Relaxed structures: MgRuAs

In MgRuAs, every Mg atom was replaced by Al, Zn or Ba. Each began in the structure of MgRuAs, and the atoms and the lattice relaxed within its symmetry.

MgRuAs (P4/nmm), relaxed in LDA (VASP):
{"group": "P4/nmm", "origin": 2, "cell": {"a": 4.106, "c": 5.886}, "sites": [["As", "2c", 0.25, 0.25, 0.2331], ["Mg", "2c", 0.25, 0.25, 0.6861], ["Ru", "2a", 0.25, 0.75, 0]]}

MgRuAs (P4/nmm), relaxed in r2SCAN+SOC (our DFT code):
{"group": "P4/nmm", "origin": 2, "cell": {"a": 4.149, "c": 5.922}, "sites": [["As", "2c", 0.25, 0.25, 0.2337], ["Mg", "2c", 0.25, 0.25, 0.6882], ["Ru", "2a", 0.25, 0.75, 0]]}

MgRuAs (P4/nmm), relaxed in rMS-RPBEl (VASP):
{"group": "P4/nmm", "origin": 2, "cell": {"a": 4.156, "c": 5.983}, "sites": [["As", "2c", 0.25, 0.25, 0.229], ["Mg", "2c", 0.25, 0.25, 0.6845], ["Ru", "2a", 0.25, 0.75, 0]]}

AlRuAs (P4/nmm), relaxed in PBEsol (our DFT code):
{"group": "P4/nmm", "origin": 2, "cell": {"a": 4.134, "c": 5.525}, "sites": [["Al", "2c", 0.25, 0.25, 0.7233], ["As", "2c", 0.25, 0.25, 0.2735], ["Ru", "2a", 0.25, 0.75, 0]]}

AlRuAs (P4/nmm), relaxed in LDA (VASP):
{"group": "P4/nmm", "origin": 2, "cell": {"a": 4.116, "c": 5.492}, "sites": [["Al", "2c", 0.25, 0.25, 0.7238], ["As", "2c", 0.25, 0.25, 0.2742], ["Ru", "2a", 0.25, 0.75, 0]]}

AlRuAs (P4/nmm), relaxed in r2SCAN+SOC (our DFT code):
{"group": "P4/nmm", "origin": 2, "cell": {"a": 4.155, "c": 5.523}, "sites": [["Al", "2c", 0.25, 0.25, 0.7264], ["As", "2c", 0.25, 0.25, 0.2757], ["Ru", "2a", 0.25, 0.75, 0]]}

AlRuAs (P4/nmm), relaxed in HSE06 (our DFT code):
{"group": "P4/nmm", "origin": 2, "cell": {"a": 4.125, "c": 5.525}, "sites": [["Al", "2c", 0.25, 0.25, 0.7249], ["As", "2c", 0.25, 0.25, 0.2738], ["Ru", "2a", 0.25, 0.75, 0]]}

AlRuAs (P4/nmm), relaxed in HSEsol (our DFT code):
{"group": "P4/nmm", "origin": 2, "cell": {"a": 4.097, "c": 5.497}, "sites": [["Al", "2c", 0.25, 0.25, 0.7237], ["As", "2c", 0.25, 0.25, 0.2731], ["Ru", "2a", 0.25, 0.75, 0]]}

ZnRuAs (P4/nmm), relaxed in PBEsol (our DFT code):
{"group": "P4/nmm", "origin": 2, "cell": {"a": 4.12, "c": 5.521}, "sites": [["As", "2c", 0.25, 0.25, 0.2531], ["Ru", "2a", 0.25, 0.75, 0], ["Zn", "2c", 0.25, 0.25, 0.6964]]}

ZnRuAs (P4/nmm), relaxed in LDA (VASP):
{"group": "P4/nmm", "origin": 2, "cell": {"a": 4.099, "c": 5.472}, "sites": [["As", "2c", 0.25, 0.25, 0.2548], ["Ru", "2a", 0.25, 0.75, 0], ["Zn", "2c", 0.25, 0.25, 0.6979]]}

ZnRuAs (P4/nmm), relaxed in r2SCAN+SOC (our DFT code):
{"group": "P4/nmm", "origin": 2, "cell": {"a": 4.145, "c": 5.531}, "sites": [["As", "2c", 0.25, 0.25, 0.2526], ["Ru", "2a", 0.25, 0.75, 0], ["Zn", "2c", 0.25, 0.25, 0.6971]]}

ZnRuAs (P4/nmm), relaxed in HSE06 (our DFT code):
{"group": "P4/nmm", "origin": 2, "cell": {"a": 4.13, "c": 5.556}, "sites": [["As", "2c", 0.25, 0.25, 0.2476], ["Ru", "2a", 0.25, 0.75, 0], ["Zn", "2c", 0.25, 0.25, 0.6944]]}

ZnRuAs (P4/nmm), relaxed in HSEsol (our DFT code):
{"group": "P4/nmm", "origin": 2, "cell": {"a": 4.097, "c": 5.5}, "sites": [["As", "2c", 0.25, 0.25, 0.2495], ["Ru", "2a", 0.25, 0.75, 0], ["Zn", "2c", 0.25, 0.25, 0.6956]]}

BaRuAs (P4/nmm), relaxed in LDA (VASP):
{"group": "P4/nmm", "origin": 2, "cell": {"a": 4.143, "c": 9.327}, "sites": [["As", "2c", 0.25, 0.25, 0.1345], ["Ba", "2c", 0.25, 0.25, 0.7064], ["Ru", "2a", 0.25, 0.75, 0]]}

BaRuAs (P4/nmm), relaxed in rMS-RPBEl (VASP):
{"group": "P4/nmm", "origin": 2, "cell": {"a": 4.209, "c": 9.949}, "sites": [["As", "2c", 0.25, 0.25, 0.1246], ["Ba", "2c", 0.25, 0.25, 0.7188], ["Ru", "2a", 0.25, 0.75, 0]]}

BaRuAs (P4/nmm), relaxed in HSEsol (our DFT code):
{"group": "P4/nmm", "origin": 2, "cell": {"a": 4.156, "c": 9.717}, "sites": [["As", "2c", 0.25, 0.25, 0.1246], ["Ba", "2c", 0.25, 0.25, 0.7147], ["Ru", "2a", 0.25, 0.75, 0]]}

AlRuAs (P4/nmm), held on the lattice of MgRuAs, relaxed in r2SCAN (our DFT code):
{"group": "P4/nmm", "origin": 2, "cell": {"a": 4.149, "c": 5.922}, "sites": [["Al", "2c", 0.25, 0.25, 0.7325], ["As", "2c", 0.25, 0.25, 0.2711], ["Ru", "2a", 0.25, 0.75, 0]]}

AlRuAs (P4/nmm), held on the lattice of MgRuAs, relaxed in PBEsol (our DFT code):
{"group": "P4/nmm", "origin": 2, "cell": {"a": 4.127, "c": 5.95}, "sites": [["Al", "2c", 0.25, 0.25, 0.7289], ["As", "2c", 0.25, 0.25, 0.2671], ["Ru", "2a", 0.25, 0.75, 0]]}

AlRuAs (P4/nmm), held on the lattice of MgRuAs, relaxed in LDA (VASP):
{"group": "P4/nmm", "origin": 2, "cell": {"a": 4.106, "c": 5.886}, "sites": [["Al", "2c", 0.25, 0.25, 0.7283], ["As", "2c", 0.25, 0.25, 0.2684], ["Ru", "2a", 0.25, 0.75, 0]]}

AlRuAs (P4/nmm), held on the lattice of MgRuAs, relaxed in r2SCAN+SOC (our DFT code):
{"group": "P4/nmm", "origin": 2, "cell": {"a": 4.149, "c": 5.923}, "sites": [["Al", "2c", 0.25, 0.25, 0.7324], ["As", "2c", 0.25, 0.25, 0.2711], ["Ru", "2a", 0.25, 0.75, 0]]}

AlRuAs (P4/nmm), held on the lattice of MgRuAs, relaxed in HSE06 (our DFT code):
{"group": "P4/nmm", "origin": 2, "cell": {"a": 4.126, "c": 5.929}, "sites": [["Al", "2c", 0.25, 0.25, 0.7315], ["As", "2c", 0.25, 0.25, 0.2685], ["Ru", "2a", 0.25, 0.75, 0]]}

AlRuAs (P4/nmm), held on the lattice of MgRuAs, relaxed in HSEsol (our DFT code):
{"group": "P4/nmm", "origin": 2, "cell": {"a": 4.098, "c": 5.896}, "sites": [["Al", "2c", 0.25, 0.25, 0.7297], ["As", "2c", 0.25, 0.25, 0.2675], ["Ru", "2a", 0.25, 0.75, 0]]}
